Relaxed structures from a DFT study of a vacancy of Si next to interstitial H in Si (Fd-3m)

They can include metastable forms, forms that only their symmetry keeps from distorting, and reference structures, such as a clean host or a free molecule. Many lattices were held, and may come from another functional. Learned potentials proposed many of the starting structures, and made any amorphous part.

A supercell with the defect (1 H and 215 Si atoms, charge -1, net moment 2 μB), relaxed in r2SCAN:
216
Lattice="16.3327 0 0 0 0 16.3327 0 -16.3327 0" pbc="T T T"
Si 0.614 -15.719 0.529
Si 6.123 -15.651 0.677
Si 11.589 -15.654 0.67
Si 3.401 -12.931 0.668
Si 8.852 -12.932 0.678
Si 14.298 -12.946 0.676
Si 0.681 -10.21 0.677
Si 6.125 -10.207 0.677
Si 11.574 -10.212 0.679
Si 3.401 -7.48 0.678
Si 8.841 -7.492 0.682
Si 14.292 -7.484 0.679
Si 6.12 -4.759 0.679
Si 11.549 -4.784 0.688
Si 0.678 -4.743 0.67
Si 3.387 -2.035 0.676
Si 8.849 -2.04 0.679
Si 14.208 -2.124 0.764
Si 4.757 -14.291 2.035
Si 10.221 -14.295 2.031
Si 15.679 -14.339 1.978
Si 2.041 -11.576 2.035
Si 7.487 -11.57 2.037
Si 12.941 -11.576 2.033
Si 10.209 -8.851 2.04
Si 4.762 -8.845 2.037
Si 15.654 -8.846 2.038
Si 2.038 -6.112 2.031
Si 7.481 -6.124 2.04
Si 12.927 -6.131 2.047
Si 4.757 -3.392 2.033
Si 10.201 -3.405 2.047
Si 1.994 -0.653 1.978
Si 7.486 -0.678 2.038
Si 15.644 -3.431 2.072
Si 12.902 -0.689 2.072
Si 3.379 -15.66 3.376
Si 8.852 -15.652 3.397
Si 14.302 -15.652 3.383
Si 0.672 -12.954 3.376
Si 6.123 -12.932 3.398
Si 11.575 -12.932 3.397
Si 3.4 -10.21 3.398
Si 8.847 -10.212 3.402
Si 14.294 -10.212 3.4
Si 0.681 -7.481 3.397
Si 6.121 -7.485 3.402
Si 11.567 -7.493 3.407
Si 3.401 -4.757 3.397
Si 8.84 -4.765 3.406
Si 14.286 -4.784 3.425
Si 0.681 -2.03 3.383
Si 6.121 -2.038 3.4
Si 11.549 -2.046 3.425
Si 2.04 -14.292 4.751
Si 7.489 -14.29 4.758
Si 12.942 -14.294 4.753
Si 4.765 -11.568 4.759
Si 10.213 -11.572 4.761
Si 15.659 -11.579 4.75
Si 12.933 -8.852 4.765
Si 2.042 -8.844 4.758
Si 7.486 -8.847 4.762
Si 4.76 -6.12 4.761
Si 10.207 -6.126 4.765
Si 15.652 -6.136 4.776
Si 2.038 -3.391 4.753
Si 7.48 -3.4 4.765
Si 12.926 -3.407 4.772
Si 4.754 -0.674 4.75
Si 10.197 -0.68 4.776
Si 15.653 -0.68 4.755
Si 0.681 -15.652 6.119
Si 6.123 -15.651 6.118
Si 11.575 -15.652 6.12
Si 3.402 -12.931 6.117
Si 8.85 -12.932 6.123
Si 14.295 -12.931 6.121
Si 0.681 -10.209 6.118
Si 6.125 -10.208 6.124
Si 11.571 -10.213 6.127
Si 3.4 -7.483 6.123
Si 8.845 -7.487 6.127
Si 14.291 -7.494 6.133
Si 0.681 -4.758 6.12
Si 6.12 -4.762 6.127
Si 11.565 -4.767 6.132
Si 3.402 -2.038 6.121
Si 8.839 -2.042 6.133
Si 14.293 -2.04 6.123
Si 4.766 -14.289 7.48
Si 10.214 -14.292 7.484
Si 15.655 -14.291 7.484
Si 2.043 -11.567 7.48
Si 7.489 -11.569 7.483
Si 12.934 -11.573 7.487
Si 15.654 -8.85 7.489
Si 4.763 -8.844 7.483
Si 10.21 -8.848 7.486
Si 2.04 -6.118 7.484
Si 7.484 -6.123 7.486
Si 12.931 -6.127 7.491
Si 4.76 -3.398 7.487
Si 10.206 -3.401 7.491
Si 15.653 -3.399 7.485
Si 2.041 -0.678 7.484
Si 7.482 -0.679 7.489
Si 12.933 -0.679 7.485
Si 8.854 -15.654 8.849
Si 14.295 -15.654 8.849
Si 3.405 -15.65 8.844
Si 0.683 -12.928 8.843
Si 6.128 -12.93 8.845
Si 3.403 -10.205 8.845
Si 8.849 -10.21 8.848
Si 14.294 -10.211 8.849
Si 0.679 -7.479 8.849
Si 6.123 -7.484 8.848
Si 14.291 -4.761 8.849
Si 0.679 -2.037 8.849
Si 6.122 -2.038 8.849
Si 11.572 -2.041 8.849
Si 11.575 -12.936 8.852
Si 11.569 -7.489 8.851
Si 3.396 -4.758 8.852
Si 8.844 -4.763 8.851
Si 2.044 -14.289 10.203
Si 7.492 -14.291 10.207
Si 12.937 -14.296 10.217
Si 4.766 -11.566 10.205
Si 10.213 -11.571 10.209
Si 15.654 -11.57 10.208
Si 2.042 -8.841 10.207
Si 7.487 -8.845 10.207
Si 12.933 -8.849 10.211
Si 4.761 -6.12 10.209
Si 10.209 -6.123 10.211
Si 15.654 -6.112 10.217
Si 2.036 -3.396 10.217
Si 7.483 -3.399 10.211
Si 12.936 -3.396 10.213
Si 4.763 -0.679 10.208
Si 10.221 -0.679 10.217
Si 15.655 -0.677 10.216
Si 6.127 -15.65 11.566
Si 11.595 -15.667 11.593
Si 0.689 -15.644 11.571
Si 3.405 -12.927 11.566
Si 8.855 -12.935 11.572
Si 14.304 -12.937 11.574
Si 0.682 -10.205 11.566
Si 6.126 -10.206 11.57
Si 11.574 -10.214 11.574
Si 3.397 -7.477 11.572
Si 8.847 -7.485 11.571
Si 14.292 -7.483 11.57
Si 6.118 -4.758 11.574
Si 11.572 -4.761 11.57
Si 0.666 -4.737 11.594
Si 3.396 -2.029 11.574
Si 8.85 -2.04 11.57
Si 14.294 -2.038 11.582
Si 4.768 -14.288 12.927
Si 10.223 -14.296 12.933
Si 15.651 -14.303 12.942
Si 2.044 -11.565 12.927
Si 7.492 -11.569 12.929
Si 12.937 -11.579 12.934
Si 4.764 -8.841 12.929
Si 10.213 -8.847 12.93
Si 15.654 -8.845 12.93
Si 2.036 -6.109 12.933
Si 7.486 -6.12 12.93
Si 12.938 -6.115 12.932
Si 4.753 -3.395 12.934
Si 10.217 -3.395 12.932
Si 2.029 -0.682 12.942
Si 7.488 -0.679 12.93
Si 15.675 -3.338 12.98
Si 12.994 -0.658 12.979
Si 8.853 -15.654 14.292
Si 3.401 -15.642 14.282
Si 11.597 -12.957 14.303
Si 0.69 -12.932 14.282
Si 6.128 -12.928 14.289
Si 3.404 -10.204 14.289
Si 8.854 -10.211 14.292
Si 14.296 -10.211 14.292
Si 0.678 -7.48 14.291
Si 6.121 -7.479 14.292
Si 11.573 -7.483 14.291
Si 8.85 -4.76 14.291
Si 3.375 -4.736 14.303
Si 14.298 -4.745 14.291
Si 6.121 -2.037 14.292
Si 11.588 -2.034 14.291
Si 14.444 -15.723 14.36
Si 0.608 -1.886 14.361
Si 7.489 -14.291 15.65
Si 12.995 -14.342 15.628
Si 4.766 -11.567 15.649
Si 10.223 -11.579 15.648
Si 15.658 -11.577 15.648
Si 2.041 -8.843 15.65
Si 4.753 -6.11 15.648
Si 1.99 -3.337 15.627
Si 4.756 -0.674 15.648
Si 2.033 -14.3 15.655
Si 7.485 -8.848 15.651
Si 12.934 -8.847 15.65
Si 10.198 -6.135 15.654
Si 15.65 -6.115 15.652
Si 7.485 -3.399 15.65
Si 12.901 -3.432 15.662
Si 10.217 -0.682 15.652
H 15.065 -1.266 16.241

A supercell with the defect (1 H and 63 Si atoms, charge -1, net moment 2 μB), relaxed in r2SCAN:
64
Lattice="10.8884 0 0 0 0 10.8885 0 -10.8885 0" pbc="T T T"
Si 0.694 -10.215 0.69
Si 6.126 -10.207 0.687
Si 3.412 -7.492 0.686
Si 8.844 -7.488 0.683
Si 0.679 -4.766 0.687
Si 6.117 -4.751 0.69
Si 3.404 -2.04 0.688
Si 8.841 -2.033 0.685
Si 10.215 -8.849 2.043
Si 2.051 -6.126 2.044
Si 7.483 -6.118 2.044
Si 10.206 -3.393 2.044
Si 4.753 -8.86 2.055
Si 4.783 -3.357 2.073
Si 2.087 -0.661 2.072
Si 7.473 -0.692 2.055
Si 8.841 -10.206 3.402
Si 0.693 -7.496 3.41
Si 6.126 -7.492 3.402
Si 3.409 -4.753 3.401
Si 8.837 -4.751 3.41
Si 0.691 -2.035 3.401
Si 3.505 -10.26 3.454
Si 6.072 -1.939 3.454
Si 2.087 -8.878 4.743
Si 7.454 -3.356 4.743
Si 7.474 -8.858 4.777
Si 4.766 -6.123 4.761
Si 10.207 -6.126 4.766
Si 2.025 -3.419 4.768
Si 10.209 -0.677 4.761
H 4.206 -1.237 5.323
Si 6.074 -10.259 6.022
Si 0.692 -10.207 6.117
Si 3.405 -7.494 6.123
Si 8.843 -7.489 6.117
Si 0.67 -4.774 6.128
Si 6.125 -4.752 6.117
Si 8.838 -2.038 6.123
Si 3.343 -2.101 6.184
Si 4.785 -8.877 7.441
Si 7.455 -0.658 7.441
Si 10.209 -8.848 7.477
Si 2.044 -6.13 7.485
Si 7.484 -6.123 7.476
Si 4.759 -3.418 7.502
Si 10.203 -3.4 7.484
Si 2.025 -0.685 7.502
Si 3.41 -10.207 8.835
Si 8.839 -10.213 8.835
Si 0.681 -7.492 8.848
Si 6.119 -7.494 8.835
Si 8.841 -4.763 8.848
Si 6.126 -2.033 8.835
Si 3.401 -4.775 8.859
Si 0.669 -2.043 8.859
Si 2.052 -8.85 10.208
Si 7.484 -8.849 10.202
Si 4.763 -6.127 10.211
Si 10.207 -6.125 10.208
Si 2.042 -3.402 10.213
Si 7.482 -3.392 10.208
Si 4.766 -0.678 10.206
Si 10.205 -0.682 10.211

A supercell with the defect (1 H and 63 Si atoms, charge -1, net moment 2 μB), relaxed in HSE06:
64
Lattice="10.8884 0 0 0 0 10.8885 0 -10.8885 0" pbc="T T T"
Si 0.694 -10.216 0.691
Si 6.127 -10.206 0.686
Si 3.411 -7.492 0.686
Si 8.845 -7.488 0.683
Si 0.679 -4.766 0.688
Si 6.117 -4.75 0.691
Si 3.404 -2.04 0.688
Si 8.841 -2.033 0.686
Si 10.216 -8.848 2.043
Si 2.051 -6.126 2.044
Si 7.484 -6.117 2.043
Si 10.207 -3.393 2.044
Si 4.754 -8.858 2.054
Si 4.784 -3.356 2.073
Si 2.088 -0.661 2.073
Si 7.474 -0.69 2.054
Si 8.841 -10.205 3.401
Si 0.694 -7.497 3.41
Si 6.127 -7.491 3.402
Si 3.409 -4.753 3.402
Si 8.836 -4.75 3.41
Si 0.691 -2.035 3.402
Si 3.51 -10.262 3.456
Si 6.069 -1.933 3.456
Si 2.089 -8.879 4.743
Si 7.453 -3.355 4.743
Si 7.476 -8.857 4.775
Si 4.767 -6.123 4.76
Si 10.206 -6.126 4.765
Si 2.024 -3.42 4.768
Si 10.209 -0.677 4.761
H 4.204 -1.238 5.324
Si 6.071 -10.262 6.016
Si 0.692 -10.208 6.118
Si 3.405 -7.495 6.123
Si 8.843 -7.489 6.118
Si 0.669 -4.775 6.129
Si 6.125 -4.752 6.118
Si 8.837 -2.039 6.123
Si 3.341 -2.103 6.187
Si 4.786 -8.878 7.44
Si 7.454 -0.658 7.44
Si 10.209 -8.848 7.476
Si 2.044 -6.13 7.484
Si 7.484 -6.123 7.476
Si 4.759 -3.42 7.505
Si 10.202 -3.4 7.484
Si 2.023 -0.685 7.505
Si 3.41 -10.207 8.835
Si 8.838 -10.213 8.834
Si 0.68 -7.493 8.849
Si 6.119 -7.495 8.834
Si 8.84 -4.764 8.848
Si 6.126 -2.034 8.835
Si 3.4 -4.777 8.86
Si 0.667 -2.045 8.86
Si 2.052 -8.85 10.208
Si 7.485 -8.847 10.201
Si 4.763 -6.128 10.211
Si 10.208 -6.124 10.207
Si 2.043 -3.402 10.214
Si 7.483 -3.392 10.208
Si 4.767 -0.677 10.206
Si 10.205 -0.681 10.211

A supercell with the defect (1 H and 63 Si atoms, charge -1, net moment 2 μB), relaxed in PBEsol:
64
Lattice="10.8884 0 0 0 0 10.8885 0 -10.8885 0" pbc="T T T"
Si 0.696 -10.216 0.694
Si 6.124 -10.209 0.691
Si 3.411 -7.499 0.692
Si 8.844 -7.488 0.684
Si 0.679 -4.766 0.687
Si 6.117 -4.748 0.694
Si 3.404 -2.04 0.688
Si 8.834 -2.034 0.692
Si 10.213 -8.851 2.046
Si 2.051 -6.127 2.045
Si 7.481 -6.12 2.046
Si 10.206 -3.393 2.045
Si 4.745 -8.873 2.068
Si 4.788 -3.343 2.083
Si 2.101 -0.656 2.082
Si 7.459 -0.7 2.068
Si 8.835 -10.207 3.404
Si 0.696 -7.501 3.411
Si 6.125 -7.497 3.404
Si 3.412 -4.75 3.398
Si 8.832 -4.748 3.411
Si 0.694 -2.032 3.398
Si 3.556 -10.308 3.5
Si 6.024 -1.887 3.501
Si 2.102 -8.889 4.738
Si 7.443 -3.342 4.738
Si 7.463 -8.869 4.785
Si 4.767 -6.122 4.76
Si 10.205 -6.128 4.769
Si 2.031 -3.413 4.764
Si 10.21 -0.677 4.76
H 4.242 -1.2 5.288
Si 6.029 -10.303 5.973
Si 0.695 -10.205 6.114
Si 3.406 -7.495 6.122
Si 8.838 -7.494 6.12
Si 0.673 -4.771 6.126
Si 6.127 -4.749 6.114
Si 8.837 -2.038 6.123
Si 3.361 -2.082 6.165
Si 4.791 -8.887 7.428
Si 7.446 -0.653 7.428
Si 10.209 -8.85 7.477
Si 2.045 -6.13 7.484
Si 7.482 -6.123 7.477
Si 4.761 -3.414 7.497
Si 10.203 -3.4 7.484
Si 2.029 -0.683 7.498
Si 3.413 -10.205 8.831
Si 8.836 -10.214 8.833
Si 0.681 -7.492 8.848
Si 6.119 -7.498 8.833
Si 8.841 -4.763 8.848
Si 6.128 -2.031 8.831
Si 3.402 -4.774 8.857
Si 0.67 -2.043 8.857
Si 2.052 -8.852 10.208
Si 7.482 -8.851 10.204
Si 4.759 -6.13 10.214
Si 10.207 -6.126 10.208
Si 2.042 -3.402 10.213
Si 7.481 -3.392 10.208
Si 4.767 -0.678 10.205
Si 10.203 -0.685 10.215

A supercell with the defect (1 H and 63 Si atoms, charge -1, net moment 2 μB), relaxed in RPBE:
64
Lattice="10.8884 0 0 0 0 10.8885 0 -10.8885 0" pbc="T T T"
Si 0.698 -10.216 0.694
Si 6.126 -10.207 0.688
Si 3.411 -7.498 0.692
Si 8.845 -7.488 0.683
Si 0.679 -4.766 0.687
Si 6.116 -4.746 0.694
Si 3.405 -2.039 0.688
Si 8.835 -2.034 0.691
Si 10.215 -8.85 2.044
Si 2.052 -6.126 2.045
Si 7.483 -6.117 2.044
Si 10.207 -3.393 2.045
Si 4.75 -8.869 2.064
Si 4.789 -3.342 2.083
Si 2.101 -0.656 2.083
Si 7.463 -0.696 2.065
Si 8.839 -10.206 3.402
Si 0.697 -7.501 3.411
Si 6.127 -7.494 3.402
Si 3.412 -4.749 3.399
Si 8.832 -4.747 3.411
Si 0.695 -2.032 3.399
Si 3.554 -10.3 3.492
Si 6.032 -1.89 3.493
Si 2.101 -8.889 4.737
Si 7.443 -3.342 4.737
Si 7.466 -8.867 4.781
Si 4.767 -6.122 4.76
Si 10.203 -6.129 4.767
Si 2.027 -3.417 4.766
Si 10.21 -0.677 4.76
H 4.222 -1.22 5.306
Si 6.036 -10.297 5.975
Si 0.695 -10.205 6.114
Si 3.406 -7.496 6.122
Si 8.838 -7.494 6.119
Si 0.67 -4.774 6.128
Si 6.127 -4.748 6.114
Si 8.837 -2.038 6.122
Si 3.352 -2.091 6.175
Si 4.791 -8.887 7.428
Si 7.445 -0.652 7.428
Si 10.21 -8.85 7.476
Si 2.045 -6.131 7.484
Si 7.482 -6.123 7.476
Si 4.76 -3.417 7.501
Si 10.201 -3.4 7.484
Si 2.026 -0.684 7.502
Si 3.413 -10.204 8.831
Si 8.835 -10.214 8.831
Si 0.681 -7.492 8.848
Si 6.118 -7.498 8.831
Si 8.84 -4.763 8.848
Si 6.128 -2.03 8.831
Si 3.401 -4.776 8.859
Si 0.668 -2.044 8.859
Si 2.052 -8.852 10.208
Si 7.484 -8.849 10.202
Si 4.761 -6.131 10.215
Si 10.207 -6.125 10.208
Si 2.042 -3.402 10.214
Si 7.481 -3.392 10.207
Si 4.767 -0.677 10.205
Si 10.202 -0.683 10.215
